Relaxed surfaces of Ti2S3 (C2/m)

Miller indices refer to the conventional cell with roughly a = 6.0 Å, b = 10.3 Å, c = 6.0 Å, beta = 109.2°. A slab's termination, or an adsorbate's site, needn't be the most stable one. Unless it was free, the lattice is the bulk crystal's, which may come from another functional.

A (10-1) slab with Cl added as an adsorbate (1 Cl, 24 S and 16 Ti atoms), relaxed in r2SCAN with the first 20 atoms held:
41
Lattice="6.9502 0 0 0 10.2863 0 0 0 22.0774" pbc="T T F"
S 0.042 3.505 5.801
S 0.042 6.782 5.801
S 3.441 3.453 6.025
S 3.441 6.834 6.025
S 0.08 0 6.096
S 3.306 0 6.106
Ti 5.173 5.143 6.348
Ti 1.705 1.783 6.388
Ti 1.686 5.143 6.387
Ti 1.705 8.503 6.388
Ti 6.764 0 8.495
S 5.191 1.76 8.502
S 5.191 8.526 8.502
Ti 3.526 0 8.607
Ti 3.454 3.371 8.564
S 1.693 5.143 8.64
S 5.171 5.143 8.629
Ti 3.454 6.915 8.564
S 1.659 1.712 8.67
S 1.659 8.574 8.67
S 6.816 0.001 10.927
S 6.856 3.447 10.888
S 6.856 6.842 10.888
S 3.38 0 11.041
Ti 5.054 1.79 10.963
Ti 4.973 5.144 10.957
Ti 5.054 8.497 10.963
S 3.319 3.376 11.075
Ti 1.768 5.144 11.063
S 3.319 6.912 11.075
Ti 6.815 0.001 13.18
Ti 6.822 3.407 13.166
Ti 6.823 6.883 13.166
S 5.094 1.719 13.489
S 1.506 5.145 13.484
S 5.194 5.145 13.46
S 5.094 8.57 13.489
Ti 3.281 0.001 13.655
S 1.489 1.683 13.685
S 1.49 8.606 13.683
Cl 3.47 0.001 15.887

A (10-1) slab with OH added as an adsorbate (1 H, 1 O, 24 S and 16 Ti atoms), relaxed in r2SCAN with the first 20 atoms held:
42
Lattice="6.9502 0 0 0 10.2863 0 0 0 22.0774" pbc="T T F"
S 0.042 3.505 5.801
S 0.042 6.782 5.801
S 3.441 3.453 6.025
S 3.441 6.834 6.025
S 0.08 0 6.096
S 3.306 0 6.106
Ti 5.173 5.143 6.348
Ti 1.705 1.783 6.388
Ti 1.686 5.143 6.387
Ti 1.705 8.503 6.388
Ti 6.764 0 8.495
S 5.191 1.76 8.502
S 5.191 8.526 8.502
Ti 3.526 0 8.607
Ti 3.454 3.371 8.564
S 1.693 5.143 8.64
S 5.171 5.143 8.629
Ti 3.454 6.915 8.564
S 1.659 1.712 8.67
S 1.659 8.574 8.67
S 6.818 -0.001 10.931
S 6.855 3.447 10.887
S 6.85 6.841 10.887
S 3.388 0.003 11.039
Ti 5.057 1.796 10.953
Ti 4.965 5.142 10.952
Ti 5.052 8.498 10.964
S 3.313 3.374 11.072
Ti 1.758 5.144 11.068
S 3.313 6.912 11.073
Ti 6.814 3.417 13.162
Ti 6.803 6.877 13.163
Ti 6.79 10.279 13.184
S 5.077 1.713 13.476
S 1.496 5.143 13.491
S 5.18 5.138 13.466
S 5.072 8.565 13.508
S 1.456 8.593 13.733
Ti 3.249 10.268 13.732
S 1.456 1.677 13.754
O 3.422 0.046 15.518
H 3.141 0.772 16.083

A (10-1) slab (24 S and 16 Ti atoms), relaxed in r2SCAN with the first 20 atoms held:
40
Lattice="6.9502 0 0 0 10.2863 0 0 0 22.0774" pbc="T T F"
S 0.042 3.505 5.801
S 0.042 6.782 5.801
S 3.441 3.453 6.025
S 3.441 6.834 6.025
S 0.08 0 6.096
S 3.306 0 6.106
Ti 5.173 5.143 6.348
Ti 1.705 1.783 6.388
Ti 1.686 5.143 6.387
Ti 1.705 8.503 6.388
Ti 6.764 0 8.495
S 5.191 1.76 8.502
S 5.191 8.526 8.502
Ti 3.526 0 8.607
Ti 3.454 3.371 8.564
S 1.693 5.143 8.64
S 5.171 5.143 8.629
Ti 3.454 6.915 8.564
S 1.659 1.712 8.67
S 1.659 8.574 8.67
S 3.331 0 10.947
S 6.811 0 10.937
S 6.843 3.43 10.904
S 6.843 6.856 10.904
Ti 5.049 1.772 11.014
Ti 4.977 5.143 10.966
Ti 5.049 8.515 11.014
S 3.311 3.384 11.075
Ti 1.733 5.143 11.084
S 3.311 6.902 11.075
Ti 3.334 0 13.229
Ti 6.813 0 13.189
Ti 6.799 3.363 13.187
Ti 6.799 6.924 13.187
S 1.475 5.143 13.482
S 5.197 5.143 13.471
S 5.061 1.692 13.552
S 5.061 8.596 13.553
S 1.509 1.639 13.776
S 1.509 8.648 13.776
